Relaxed structures: Fe15Ni

In Fe15Ni, one Fe atom in 30 (site 4 of 4) was replaced by Cr or Co. All runs used one cell of 32 atoms, in which the atoms and the lattice relaxed.

Cr substituting for Fe (site 4 of 4) in Fe15Ni (Pm-3m), 1 in 30, spin-polarized, relaxed in r2SCAN (doubtful):
{"group": "R3m", "cell": {"a": 8.08, "c": 19.807}, "sites": [["Cr", "3a", 0, 0, 0.8764], ["Fe", "3a", 0, 0, 0.0013], ["Fe", "3a", 0, 0, 0.1251], ["Fe", "3a", 0, 0, 0.3744], ["Fe", "3a", 0, 0, 0.4997], ["Fe", "3a", 0, 0, 0.6253], ["Fe", "9b", 0.0003, 0.5001, 0.875], ["Fe", "9b", 0.0011, 0.5005, 0], ["Fe", "9b", 0.0036, 0.5018, 0.2504], ["Fe", "9b", 0.1669, 0.3338, 0.8332], ["Fe", "9b", 0.1671, 0.3343, 0.458], ["Fe", "9b", 0.1671, 0.3343, 0.7083], ["Fe", "9b", 0.1672, 0.3343, 0.0835], ["Fe", "9b", 0.1674, 0.3348, 0.9583], ["Ni", "3a", 0, 0, 0.2497], ["Ni", "3a", 0, 0, 0.7479]]}

Cr substituting for Fe (site 4 of 4) in Fe15Ni (Pm-3m), 1 in 30, spin-polarized, relaxed in PBEsol (doubtful):
{"group": "R3m", "cell": {"a": 7.913, "c": 19.363}, "sites": [["Cr", "3a", 0, 0, 0.1226], ["Fe", "3a", 0, 0, 0.0004], ["Fe", "3a", 0, 0, 0.3757], ["Fe", "3a", 0, 0, 0.5004], ["Fe", "3a", 0, 0, 0.6244], ["Fe", "3a", 0, 0, 0.8751], ["Fe", "9b", 0.0001, 0.5, 0.25], ["Fe", "9b", 0.0002, 0.5001, 0.7501], ["Fe", "9b", 0.0012, 0.5006, 0.1252], ["Fe", "9b", 0.002, 0.501, 0.6253], ["Fe", "9b", 0.1669, 0.3338, 0.2081], ["Fe", "9b", 0.167, 0.334, 0.3334], ["Fe", "9b", 0.1672, 0.3344, 0.708], ["Fe", "9b", 0.1679, 0.3359, 0.8333], ["Ni", "3a", 0, 0, 0.2512], ["Ni", "3a", 0, 0, 0.7499]]}

Co substituting for Fe (site 4 of 4) in Fe15Ni (Pm-3m), 1 in 30, spin-polarized, relaxed in r2SCAN:
{"group": "R3m", "cell": {"a": 8.073, "c": 19.783}, "sites": [["Co", "3a", 0, 0, 0.8756], ["Fe", "3a", 0, 0, 0.1249], ["Fe", "3a", 0, 0, 0.3748], ["Fe", "3a", 0, 0, 0.5004], ["Fe", "3a", 0, 0, 0.6256], ["Fe", "3a", 0, 0, 0.9989], ["Fe", "9b", 0.0003, 0.5002, 0.375], ["Fe", "9b", 0.0005, 0.5002, 0.875], ["Fe", "9b", 0.0005, 0.5003, 0.7503], ["Fe", "9b", 0.0037, 0.5018, 0.5005], ["Fe", "9b", 0.1667, 0.3334, 0.3332], ["Fe", "9b", 0.1667, 0.3334, 0.4578], ["Fe", "9b", 0.1679, 0.3359, 0.583], ["Fe", "9b", 0.1682, 0.3364, 0.9586], ["Ni", "3a", 0, 0, 0.2495], ["Ni", "3a", 0, 0, 0.7501]]}

Co substituting for Fe (site 4 of 4) in Fe15Ni (Pm-3m), 1 in 30, spin-polarized, relaxed in PBEsol:
{"group": "R3m", "cell": {"a": 7.913, "c": 19.385}, "sites": [["Co", "3a", 0, 0, 0.8758], ["Fe", "3a", 0, 0, 0.1248], ["Fe", "3a", 0, 0, 0.3755], ["Fe", "3a", 0, 0, 0.4998], ["Fe", "3a", 0, 0, 0.6248], ["Fe", "3a", 0, 0, 0.9997], ["Fe", "9b", 0, 0.5, 0], ["Fe", "9b", 0.0006, 0.5003, 0.75], ["Fe", "9b", 0.0006, 0.5003, 0.1251], ["Fe", "9b", 0.0008, 0.5004, 0.6251], ["Fe", "9b", 0.0011, 0.5006, 0.5001], ["Fe", "9b", 0.1667, 0.3334, 0.5833], ["Fe", "9b", 0.1673, 0.3346, 0.2083], ["Fe", "9b", 0.1674, 0.3348, 0.7082], ["Ni", "3a", 0, 0, 0.25], ["Ni", "3a", 0, 0, 0.7496]]}
